Tetragonal SrCaCu2F8 from first principles

This crystal was modelled from CaAgF4 (I4/mcm; itself a constructed crystal) by replacing 50% of the Ca by Sr in an ordered pattern, then replacing Ag by Cu.

r2SCAN: meta-GGA DFT (VASP), gave the structure
PBEsol: plane-wave DFT (GPAW), relaxed for itself
SevenNet-0: machine-learned potential, relaxed for itself

Computing times, on virtual CPUs of a shared AMD EPYC server
Method | k-points | One run
r2SCAN (VASP) | 8×8×8 | not given
r2SCAN (GPAW) | 8×8×8 | 15 min on 8 CPUs
PBEsol (GPAW) | 8×8×8 | 3.8 min on 8 CPUs
SevenNet-0 | n/a | under 1 s on 1 CPU
One run is the wall time to compute the 12-atom cell from scratch, at fixed geometry with those k-points, plus any analysis of its bands, orbitals and charges, which differs between methods.

Bulk SrCaCu2F8 was computed with parallel spins. At its relaxed geometry under PBEsol, one antiparallel start ends within 15 meV per magnetic atom, so the true order is left open.

Property | r2SCAN | PBEsol | SevenNet-0
Band gap (eV) | 2.19 | 1.02 | n/a
Formation energy (eV/atom) | −3.064 | −2.703 | −2.718
Spin moment per atom (μB) | 0.17 | 0.17 | n/a
Volume per atom (Å³) | 13.31 | 13.28 | 13.86
Bulk modulus (GPa) | n/a | n/a | 69
Harmonic-mean electron mass (m_e) | 3.096 | 2.619 | n/a

In r2SCAN the valence edge is mainly Cu d; the conduction edge is mainly Cu d. PBEsol+DMFT in the program w2dynamics has no result, as its Monte Carlo chains kept copper's hole in too low an orbital.

At 0 K, SevenNet-0 finds no imaginary vibration at the zone centre.

Tetragonal, I422 (No. 97), with a = 5.534 Å, c = 10.436 Å
F 16k (0.183, 0.334, 0.1240)
Sr 2a (0, 0, 0)
Ca 2b (0, 0, 1/2)
Cu 4d (0, 1/2, 1/4)

Sr has 8 F at 2.48 Å; Ca has 8 F at 2.36 Å; Cu has 4 F at 1.90 Å.